Relaxed crystal structures

Ba(PF6)2 (P-4m2), relaxed in r2SCAN+rVV10:
{"group": "P-4m2", "cell": {"a": 5.858, "c": 6.434}, "sites": [["Ba", "1a", 0, 0, 0], ["P", "2g", 0, 0.5, 0.2886], ["F", "2g", 0, 0.5, 0.0287], ["F", "2g", 0, 0.5, 0.5317], ["F", "8l", 0.1943, 0.3035, 0.278]]}

Li3P11 (Cm), relaxed in r2SCAN+rVV10:
{"group": "Cm", "cell": {"a": 13.069, "b": 7.442, "c": 6.724, "beta": 119.36}, "sites": [["Li", "2a", 0, 0, 0], ["Li", "2a", 0.2959, 0, 0.0237], ["Li", "2a", 0.5896, 0, 0.8165], ["P", "2a", 0.0872, 0, 0.728], ["P", "2a", 0.4974, 0, 0.0631], ["P", "2a", 0.8113, 0, 0.0474], ["P", "4b", 0.0251, 0.2465, 0.5345], ["P", "4b", 0.0856, 0.2692, 0.2758], ["P", "4b", 0.27, 0.3479, 0.5049], ["P", "4b", 0.3374, 0.2744, 0.2729]]}

Li3P11 (R3), relaxed in r2SCAN+rVV10:
{"group": "R3", "cell": {"a": 8.62, "c": 15.32}, "sites": [["Li", "9b", 0.512, 1.0315, 0.028], ["P", "3a", 0, 0, 0.0422], ["P", "3a", 0, 0, 0.7958], ["P", "9b", 0.2148, -0.0304, -0.0267], ["P", "9b", -0.0449, 0.7187, 0.2427], ["P", "9b", 0.2748, 0.1462, 0.8587]]}

Ca3P4 (Fdd2), relaxed in r2SCAN+rVV10:
{"group": "Fdd2", "cell": {"a": 13.642, "b": 16.395, "c": 5.527}, "sites": [["Ca", "8a", 0, 0, 0], ["Ca", "16b", 0.0001, 0.168, 0.5175], ["P", "16b", 0.0837, 0.5008, -0.0002], ["P", "16b", 0.0876, 0.1712, 1.0095]]}

Li3P11 (Cm), relaxed in rev-vdW-DF2:
{"group": "Cm", "cell": {"a": 13.106, "b": 7.437, "c": 6.719, "beta": 119.48}, "sites": [["Li", "2a", 0, 0, 0], ["Li", "2a", 0.297, 0, 0.0198], ["Li", "2a", 0.5922, 0, 0.8197], ["P", "2a", 0.0876, 0, 0.7321], ["P", "2a", 0.4979, 0, 0.0607], ["P", "2a", 0.8127, 0, 0.0461], ["P", "4b", 0.0265, 0.2488, 0.5369], ["P", "4b", 0.0866, 0.2672, 0.2755], ["P", "4b", 0.2721, 0.3467, 0.5093], ["P", "4b", 0.3379, 0.2718, 0.2722]]}
